Relaxed point defects in TiTa3C4 (Pm-3m)

Each is one defect in a periodic cell, named by the atoms that it adds and removes. Nearby atoms may have rearranged, and its site needn't be the most stable one. Unless it was free, the lattice is the bulk crystal's, which may come from another functional.

One Ti vacancy (C36Ta27Ti8), relaxed in r2SCAN:
71
Lattice="0 -4.4331 -8.8663 -8.8663 0 4.4331 -4.4331 8.8663 0" pbc="T T T"
Ta -4.44 -2.254 -6.653
Ta -2.213 0.007 -6.687
Ta -4.438 2.257 -6.701
Ta -6.583 4.428 -6.699
C -2.22 -2.213 -6.646
C -4.431 -0.008 -6.648
C -6.652 2.212 -6.65
C -4.429 4.434 -6.583
Ta -6.691 -2.268 -4.428
C -8.867 -2.15 -4.438
C -4.425 -2.215 -4.436
Ta -2.179 -2.22 -4.427
C 0 -2.217 -4.433
C -6.646 0.002 -4.444
Ti -4.431 -0.002 -4.435
C -2.218 -0.003 -4.441
Ti -8.862 0.063 -4.431
C -8.867 2.236 -4.443
Ta -6.618 2.24 -4.425
C -4.422 2.213 -4.431
Ta -2.217 2.217 -4.433
Ta -11.132 2.283 -4.428
C -11.017 4.438 -4.434
Ti -8.804 4.431 -4.429
C -6.631 4.443 -4.434
Ti -4.435 4.429 -4.371
Ta -8.862 -2.266 -2.283
Ta -11.135 4.428 -2.257
C -6.645 -2.216 -2.215
Ta -4.433 -2.217 -2.217
C -8.876 -0.001 -2.236
Ta -6.673 0.009 -2.248
C -4.435 -0.011 -2.22
Ta -2.165 0.005 -2.176
C -11.083 2.215 -2.212
Ta -8.858 2.248 -2.24
C -6.65 2.217 -2.217
Ta -4.442 2.185 -2.193
C -2.217 2.218 -2.221
C -8.865 4.444 -2.213
Ta -6.626 4.425 -2.185
C -4.423 4.434 -2.197
C -6.655 6.65 -2.218
Ta -4.438 6.699 -2.15
Ti -8.864 0.004 -0.063
C -6.669 -0.01 0.001
Ti -4.496 0.002 -0.004
C -2.283 -0.004 0.001
Ta -2.167 2.15 -0.005
C -8.877 2.22 -0.002
Ta -6.681 2.193 -0.009
C -4.432 2.197 0.01
C -11.081 4.436 0.008
Ti -8.869 4.435 0.002
C -6.653 4.431 0.011
Ti -4.438 4.371 -0.002
C -2.217 4.433 0
C -8.874 6.648 0.003
C -4.432 6.583 0.004
Ta -11.12 6.653 -0.007
Ta -6.609 6.701 -0.005
C -8.871 -0.001 2.15
C -4.433 0 2.217
C -6.648 2.221 2.216
C -8.869 4.441 2.215
Ta -6.65 4.433 2.217
C -11.079 6.646 2.213
Ta -8.86 6.687 2.22
Ta -6.717 0.005 2.266
Ta -8.861 2.176 2.268
Ta -11.086 4.427 2.254

One Ta vacancy (C36Ta26Ti9), relaxed in r2SCAN:
71
Lattice="0 -4.4331 -8.8663 -8.8663 0 4.4331 -4.4331 8.8663 0" pbc="T T T"
Ta -4.508 -2.209 -6.654
Ta -2.144 -0.072 -6.652
Ta -4.447 2.139 -6.661
C -2.251 -2.224 -6.648
C -4.427 -0.023 -6.639
C -6.651 2.219 -6.634
C -4.434 4.37 -6.644
Ta -6.586 4.496 -6.648
C -8.872 -2.216 -4.491
Ta -2.134 -2.22 -4.492
Ti -4.427 4.471 -4.486
Ti -8.868 -4.378 -4.364
Ta -6.733 -2.213 -4.374
C -4.433 -2.217 -4.433
C -11.07 -0.001 -4.435
Ti -8.873 -0.038 -4.38
C -6.659 0.002 -4.431
Ti -4.432 -0.038 -4.432
C -2.208 0.001 -4.433
Ta -11.086 2.217 -4.398
C -8.869 2.233 -4.441
Ta -6.65 2.217 -4.433
C -4.43 2.201 -4.425
C -11.091 4.432 -4.433
C -6.64 4.431 -4.435
Ti -8.867 4.471 -4.434
C -4.427 6.649 -4.375
C -6.615 -2.209 -2.218
Ta -6.714 -0.062 -2.219
C -4.427 0.004 -2.217
Ta -2.179 -0.007 -2.213
C -8.866 0.063 -2.222
C -11.083 2.217 -2.217
C -6.648 2.215 -2.232
Ta -4.449 2.211 -2.197
C -2.223 2.211 -2.222
Ta -8.852 2.294 -2.205
C -4.419 4.425 -2.207
Ta -11.155 4.506 -2.214
C -8.872 4.456 -2.227
Ta -6.619 4.46 -2.217
Ta -8.792 6.642 -2.213
C -6.629 6.663 -2.223
Ta -4.453 6.634 -2.148
Ti -8.865 -0.055 -0.069
C -6.657 -0.003 -0.002
Ti -4.433 0 0
C -2.209 0.003 0.002
Ta -11.08 2.216 -0.035
C -8.881 2.224 -0.019
Ta -6.675 2.216 -0.028
C -4.433 2.205 0.003
Ta -2.142 2.214 0.05
C -11.095 4.434 0.001
C -6.65 4.433 0
Ti -4.413 4.393 0.025
Ti -8.886 4.474 -0.025
C -4.419 6.642 0.019
Ta -11.157 6.652 -0.05
C -8.866 6.661 -0.003
Ta -6.624 6.65 0.028
Ta -8.846 2.232 2.148
C -8.866 0 2.217
Ta -6.687 0.007 2.213
C -6.671 2.203 2.223
Ta -11.083 4.433 2.217
C -8.881 4.442 2.207
Ta -6.681 4.406 2.217
C -11.077 6.656 2.222
Ta -8.85 6.655 2.197
C -8.872 8.862 2.217
